Relaxed crystal structures

YbCN2 (R-3m), relaxed in r2SCAN:
{"group": "R-3m", "cell": {"a": 3.637, "c": 14.817}, "sites": [["Yb", "3a", 0, 0, 0], ["C", "3b", 0, 0, 0.5], ["N", "6c", 0, 0, 0.4168]]}

K3Ba(CN2)(OCN)3 (P1), relaxed in r2SCAN:
{"group": "P1", "cell": {"a": 6.139, "b": 6.007, "c": 7.096, "alpha": 89.56, "beta": 89.68, "gamma": 89.2}, "sites": [["Ba", "1a", 0, 0, 0.235], ["K", "1a", -0.0019, 0.0011, 0.7536], ["K", "1a", 0.5046, 0.5147, 0.2449], ["K", "1a", 0.5078, 0.5213, 0.7705], ["C", "1a", 0.0064, 0.5068, 0.0161], ["N", "1a", 0.1396, 0.659, 0.0166], ["N", "1a", 0.8738, 0.3543, 0.017], ["C", "1a", 0.5037, 0.0106, 0.0071], ["N", "1a", 0.6447, 0.8738, 0.0092], ["O", "1a", 0.3589, 0.1505, 0.0062], ["C", "1a", 0.4966, 0.0111, 0.4961], ["N", "1a", 0.3525, 0.8815, 0.494], ["O", "1a", 0.6433, 0.1451, 0.4968], ["C", "1a", -0.0086, 0.5109, 0.4971], ["N", "1a", 0.8577, 0.6555, 0.497], ["O", "1a", 0.1273, 0.3616, 0.4965]]}

Na11CuC12O12N12 (C2), relaxed in r2SCAN:
{"group": "C2", "cell": {"a": 10.693, "b": 11.835, "c": 8.048, "beta": 92.49}, "sites": [["Na", "2a", 0, 0, 0], ["Na", "4c", 0.0156, 0.2743, 0.194], ["Na", "4c", 0.0311, 0.7759, 0.6926], ["Na", "4c", 0.216, 0.3415, 0.5645], ["Na", "4c", 0.2203, 0.8366, 0.052], ["Na", "4c", 0.2456, 0.1159, 0.2486], ["Cu", "2b", 0, 0.4907, 0.5], ["C", "2a", 0, 0.6665, 0], ["C", "2b", 0, 0.1625, 0.5], ["C", "4c", 0.0511, 0.9936, 0.3769], ["C", "4c", 0.063, 0.4975, 0.8878], ["C", "4c", 0.1828, 0.6252, 0.3757], ["C", "4c", 0.2012, 0.1126, 0.8593], ["C", "4c", 0.2239, 0.4493, 0.2606], ["O", "2a", 0, 0.7752, 0], ["O", "2b", 0, 0.2704, 0.5], ["O", "4c", 0.1027, 0.9394, 0.2603], ["O", "4c", 0.1252, 0.4429, 0.7819], ["O", "4c", 0.1408, 0.685, 0.4919], ["O", "4c", 0.1427, 0.1619, 0.9748], ["O", "4c", 0.2198, 0.3418, 0.2651], ["N", "2a", 0, 0.4374, 0], ["N", "2b", 0, 0.9335, 0.5], ["N", "4c", 0.051, 0.1079, 0.3715], ["N", "4c", 0.0636, 0.6122, 0.8827], ["N", "4c", 0.1598, 0.5111, 0.3753], ["N", "4c", 0.2063, 0.9985, 0.8561], ["N", "4c", 0.2471, 0.6779, 0.2573]]}

K17CuC18O18N18 (C2), relaxed in r2SCAN:
{"group": "C2", "cell": {"a": 20.987, "b": 12.985, "c": 7.496, "beta": 86.52}, "sites": [["Cu", "2a", 0, 0.4519, 0], ["C", "2a", 0, 0.0869, 0], ["O", "2a", 0, 0.1853, 0], ["N", "2a", 0, 0.8773, 0], ["C", "4c", 0.054, 0.9328, 0.0217], ["O", "4c", 0.1077, 0.8849, 0.0279], ["N", "4c", 0.0545, 0.0366, 0.0363], ["K", "4c", 0.2269, 0.782, -0.0037], ["C", "2b", 0, 0.9063, 0.5], ["O", "2b", 0, 0.8075, 0.5], ["N", "2b", 0, 0.1163, 0.5], ["K", "2b", 0, 0.5594, 0.5], ["C", "4c", 0.0545, 0.0609, 0.5152], ["O", "4c", 0.1074, 0.1103, 0.5249], ["N", "4c", 0.056, 0.9567, 0.5188], ["K", "4c", 0.2234, 0.205, 0.4713], ["C", "4c", 0.172, 0.5927, 0.3422], ["C", "4c", 0.2246, 0.4361, 0.3488], ["C", "4c", 0.1149, 0.4399, 0.3469], ["O", "4c", 0.174, 0.6917, 0.3343], ["O", "4c", 0.2775, 0.3851, 0.3439], ["O", "4c", 0.0613, 0.3927, 0.3572], ["N", "4c", 0.1693, 0.3828, 0.3469], ["N", "4c", 0.2276, 0.5403, 0.3558], ["N", "4c", 0.1151, 0.5445, 0.3373], ["K", "4c", 0.1733, 0.9444, 0.3344], ["K", "4c", 0.3917, 0.2871, 0.3209], ["K", "4c", 0.9508, 0.2887, 0.3149], ["K", "4c", 0.1637, 0.0523, 0.842], ["K", "4c", 0.3991, 0.7129, 0.8001], ["K", "4c", 0.9402, 0.7126, 0.8283], ["N", "4c", 0.09, 0.4644, 0.9013], ["N", "4c", 0.1563, 0.6134, 0.8447], ["N", "4c", 0.2044, 0.4495, 0.879], ["C", "4c", 0.2084, 0.5529, 0.8612], ["C", "4c", 0.1454, 0.4058, 0.8987], ["C", "4c", 0.0985, 0.5666, 0.8571], ["O", "4c", 0.2637, 0.596, 0.8541], ["O", "4c", 0.1417, 0.3086, 0.9101], ["O", "4c", 0.049, 0.6195, 0.8305]]}

Rb17CuC18O18N18 (C2), relaxed in r2SCAN:
{"group": "C2", "cell": {"a": 21.327, "b": 13.661, "c": 8.083, "beta": 85.96}, "sites": [["Cu", "2a", 0, 0.4614, 0], ["C", "2a", 0, 0.0785, 0], ["O", "2a", 0, 0.1719, 0], ["N", "2a", 0, 0.8787, 0], ["C", "4c", 0.0525, 0.9319, 0.0268], ["O", "4c", 0.1054, 0.8868, 0.0357], ["N", "4c", 0.0523, 0.0304, 0.0429], ["Rb", "4c", 0.23, 0.7867, -0.0112], ["C", "2b", 0, 0.9184, 0.5], ["O", "2b", 0, 0.8245, 0.5], ["N", "2b", 0, 0.1184, 0.5], ["Rb", "2b", 0, 0.5587, 0.5], ["C", "4c", 0.0533, 0.0656, 0.5183], ["O", "4c", 0.1053, 0.1122, 0.5298], ["N", "4c", 0.0546, 0.9664, 0.5229], ["Rb", "4c", 0.2291, 0.1953, 0.4561], ["C", "4c", 0.1749, 0.5791, 0.3362], ["C", "4c", 0.2252, 0.4297, 0.354], ["C", "4c", 0.1174, 0.4352, 0.3468], ["O", "4c", 0.1786, 0.6726, 0.3198], ["O", "4c", 0.2773, 0.3812, 0.3498], ["O", "4c", 0.0642, 0.3917, 0.3599], ["N", "4c", 0.1705, 0.3797, 0.3512], ["N", "4c", 0.2286, 0.5287, 0.3607], ["N", "4c", 0.1187, 0.5342, 0.3295], ["Rb", "4c", 0.1743, 0.9456, 0.3352], ["Rb", "4c", 0.3978, 0.2976, 0.3003], ["Rb", "4c", 0.9476, 0.2948, 0.3146], ["Rb", "4c", 0.1631, 0.0562, 0.8419], ["Rb", "4c", 0.4005, 0.709, 0.7952], ["Rb", "4c", 0.9358, 0.7074, 0.8319], ["N", "4c", 0.0873, 0.4745, 0.9111], ["N", "4c", 0.1547, 0.6122, 0.8448], ["N", "4c", 0.1995, 0.4567, 0.8976], ["C", "4c", 0.205, 0.5541, 0.8704], ["C", "4c", 0.1409, 0.4173, 0.9179], ["C", "4c", 0.0972, 0.5697, 0.8592], ["O", "4c", 0.26, 0.5933, 0.8624], ["O", "4c", 0.1352, 0.3259, 0.9386], ["O", "4c", 0.0493, 0.6199, 0.8283]]}

Rb13K4CuC18O18N18 (C2), relaxed in r2SCAN:
{"group": "C2", "cell": {"a": 21.182, "b": 13.703, "c": 7.881, "beta": 86.08}, "sites": [["Cu", "2a", 0, 0.4632, 0], ["C", "2a", 0, 0.0784, 0], ["O", "2a", 0, 0.1714, 0], ["N", "2a", 0, 0.8791, 0], ["C", "4c", 0.0537, 0.9319, 0.0173], ["O", "4c", 0.1069, 0.8863, 0.0228], ["N", "4c", 0.0547, 0.0305, 0.027], ["Rb", "4c", 0.2307, 0.7854, -0.0082], ["C", "2b", 0, 0.9194, 0.5], ["O", "2b", 0, 0.8258, 0.5], ["N", "2b", 0, 0.1186, 0.5], ["Rb", "2b", 0, 0.5544, 0.5], ["C", "4c", 0.0535, 0.066, 0.5222], ["O", "4c", 0.1059, 0.1122, 0.5366], ["N", "4c", 0.0547, 0.9671, 0.5274], ["K", "4c", 0.2275, 0.195, 0.4581], ["C", "4c", 0.1768, 0.5766, 0.3473], ["C", "4c", 0.2265, 0.4267, 0.3646], ["C", "4c", 0.1183, 0.4334, 0.3505], ["O", "4c", 0.1805, 0.6701, 0.3361], ["O", "4c", 0.2783, 0.3769, 0.3613], ["O", "4c", 0.0647, 0.3905, 0.3571], ["N", "4c", 0.1713, 0.3775, 0.3602], ["N", "4c", 0.2308, 0.5255, 0.3717], ["N", "4c", 0.1204, 0.5323, 0.3348], ["Rb", "4c", 0.1735, 0.9491, 0.329], ["Rb", "4c", 0.3952, 0.2903, 0.3164], ["Rb", "4c", 0.9478, 0.2927, 0.3094], ["K", "4c", 0.1629, 0.0371, 0.8278], ["Rb", "4c", 0.3979, 0.7062, 0.7983], ["Rb", "4c", 0.9349, 0.7096, 0.8271], ["N", "4c", 0.088, 0.4766, 0.9116], ["N", "4c", 0.1554, 0.6144, 0.846], ["N", "4c", 0.2011, 0.4601, 0.9017], ["C", "4c", 0.2063, 0.557, 0.872], ["C", "4c", 0.1421, 0.4203, 0.9204], ["C", "4c", 0.0977, 0.5716, 0.8601], ["O", "4c", 0.2616, 0.5965, 0.8624], ["O", "4c", 0.1368, 0.3292, 0.9415], ["O", "4c", 0.0492, 0.6214, 0.8293]]}

Rb13K4CuC18O18N18 (P1), relaxed in r2SCAN:
{"group": "P1", "cell": {"a": 12.777, "b": 12.617, "c": 7.816, "alpha": 88.62, "beta": 90.73, "gamma": 66.3}, "sites": [["Cu", "1a", 0.5681, 0.4555, 0.8587], ["C", "1a", 0.9276, 0.0752, -0.015], ["O", "1a", 0.8376, 0.1697, -0.0288], ["N", "1a", 0.1182, 0.8743, 0.0148], ["C", "1a", 0.0709, 0.9191, 0.5166], ["O", "1a", 0.1583, 0.8236, 0.5363], ["N", "1a", 0.8841, 0.1235, 0.4739], ["Rb", "1a", 0.4547, 0.5174, 0.4804], ["C", "1a", 0.1243, 0.9793, 0.0135], ["C", "1a", 0.0124, 0.8749, 0.9924], ["O", "1a", 0.2236, 0.9831, 0.0175], ["O", "1a", 0.0025, 0.7773, 0.9886], ["N", "1a", 0.0306, 0.0813, 0.0079], ["N", "1a", 0.9156, 0.9732, 0.9741], ["Rb", "1a", 0.4404, 0.0156, 0.9933], ["Rb", "1a", 0.9907, 0.5574, -0.0264], ["C", "1a", 0.9905, 0.1195, 0.5085], ["C", "1a", 0.876, 0.0194, 0.4639], ["O", "1a", 1.0031, 0.2161, 0.5151], ["O", "1a", 0.7759, 0.0185, 0.444], ["N", "1a", 0.0842, 0.0201, 0.5366], ["N", "1a", 0.9678, 0.9166, 0.4762], ["K", "1a", 0.0397, 0.4254, 0.4439], ["K", "1a", 0.5614, 1.0057, 0.4775], ["C", "1a", 0.5966, 0.7455, 0.3631], ["C", "1a", 0.2519, 0.4074, 0.6776], ["C", "1a", 0.7945, 0.6519, 0.3665], ["C", "1a", 0.3504, 0.2087, 0.6647], ["C", "1a", 0.6849, 0.5447, 0.3609], ["C", "1a", 0.4434, 0.3212, 0.7528], ["O", "1a", 0.5053, 0.8393, 0.3584], ["O", "1a", 0.1591, 0.4983, 0.659], ["O", "1a", 0.8934, 0.6569, 0.3612], ["O", "1a", 0.3508, 0.1083, 0.6387], ["O", "1a", 0.6782, 0.4461, 0.3601], ["O", "1a", 0.5392, 0.3274, 0.803], ["N", "1a", 0.791, 0.546, 0.3671], ["N", "1a", 0.4498, 0.2141, 0.7196], ["N", "1a", 0.7002, 0.7533, 0.3718], ["N", "1a", 0.2508, 0.3031, 0.6405], ["N", "1a", 0.5867, 0.6426, 0.3569], ["N", "1a", 0.3486, 0.4187, 0.7338], ["Rb", "1a", 0.2098, 0.1144, 0.322], ["Rb", "1a", 0.8627, 0.7897, 0.6645], ["Rb", "1a", 0.1001, 0.6814, 0.3283], ["Rb", "1a", 0.3311, 0.8926, 0.6441], ["Rb", "1a", 0.6643, 0.245, 0.2315], ["Rb", "1a", 0.7939, 0.3339, 0.6675], ["K", "1a", 0.1388, 0.189, 0.8198], ["K", "1a", 0.8025, 0.8636, 0.1688], ["Rb", "1a", 0.6966, 0.0895, 0.7911], ["Rb", "1a", 0.897, 0.3171, 0.1779], ["Rb", "1a", 0.2262, 0.6544, 0.8409], ["Rb", "1a", 0.3647, 0.7536, 0.1587], ["N", "1a", 0.6199, 0.5749, 0.8713], ["N", "1a", 0.541, 0.7812, 0.8498], ["N", "1a", 0.7422, 0.6758, 0.8905], ["C", "1a", 0.6488, 0.7767, 0.8704], ["C", "1a", 0.7271, 0.5751, 0.8924], ["C", "1a", 0.5298, 0.6797, 0.8443], ["O", "1a", 0.6622, 0.8723, 0.8687], ["O", "1a", 0.8128, 0.4796, 0.9106], ["O", "1a", 0.4321, 0.678, 0.816], ["N", "1a", 0.4112, 0.3579, 0.2149], ["N", "1a", 0.2091, 0.4485, 0.1607], ["N", "1a", 0.3077, 0.2442, 0.1385], ["C", "1a", 0.2107, 0.3418, 0.138], ["C", "1a", 0.4055, 0.2541, 0.1905], ["C", "1a", 0.3131, 0.4535, 0.1869], ["O", "1a", 0.114, 0.3323, 0.1186], ["O", "1a", 0.4953, 0.1605, 0.2164], ["O", "1a", 0.3158, 0.5537, 0.1914]]}

Rb13K4CuC18O18N18 (C2), relaxed in r2SCAN:
{"group": "C2", "cell": {"a": 21.479, "b": 13.152, "c": 8.068, "beta": 87.03}, "sites": [["Cu", "2a", 0, 0.4526, 0], ["C", "2a", 0, 0.0842, 0], ["O", "2a", 0, 0.1811, 0], ["N", "2a", 0, 0.877, 0], ["C", "4c", 0.0523, 0.932, 0.0276], ["O", "4c", 0.1046, 0.8848, 0.0367], ["N", "4c", 0.0521, 0.0344, 0.0447], ["Rb", "4c", 0.2276, 0.7817, -0.0077], ["C", "2b", 0, 0.9116, 0.5], ["O", "2b", 0, 0.814, 0.5], ["N", "2b", 0, 0.119, 0.5], ["Rb", "2b", 0, 0.5742, 0.5], ["C", "4c", 0.0537, 0.0643, 0.5077], ["O", "4c", 0.1056, 0.1129, 0.5103], ["N", "4c", 0.0551, 0.9614, 0.5122], ["Rb", "4c", 0.2273, 0.1995, 0.4534], ["C", "4c", 0.1714, 0.595, 0.3272], ["C", "4c", 0.2231, 0.4405, 0.3361], ["C", "4c", 0.1156, 0.4441, 0.3389], ["O", "4c", 0.1732, 0.6928, 0.3196], ["O", "4c", 0.2749, 0.3908, 0.3326], ["O", "4c", 0.0632, 0.3978, 0.3533], ["N", "4c", 0.1688, 0.3876, 0.3392], ["N", "4c", 0.2259, 0.5435, 0.3377], ["N", "4c", 0.1157, 0.5473, 0.3257], ["Rb", "4c", 0.1742, 0.9336, 0.3341], ["Rb", "4c", 0.3947, 0.2954, 0.3037], ["Rb", "4c", 0.9473, 0.297, 0.324], ["Rb", "4c", 0.1607, 0.0675, 0.8451], ["K", "4c", 0.4065, 0.7164, 0.795], ["K", "4c", 0.9394, 0.7084, 0.8416], ["N", "4c", 0.0866, 0.4658, 0.9147], ["N", "4c", 0.153, 0.6085, 0.8471], ["N", "4c", 0.1977, 0.4458, 0.889], ["C", "4c", 0.2032, 0.5471, 0.8651], ["C", "4c", 0.1398, 0.4058, 0.9158], ["C", "4c", 0.0959, 0.5653, 0.8656], ["O", "4c", 0.2579, 0.5869, 0.854], ["O", "4c", 0.1344, 0.3105, 0.9364], ["O", "4c", 0.0479, 0.6187, 0.8407]]}
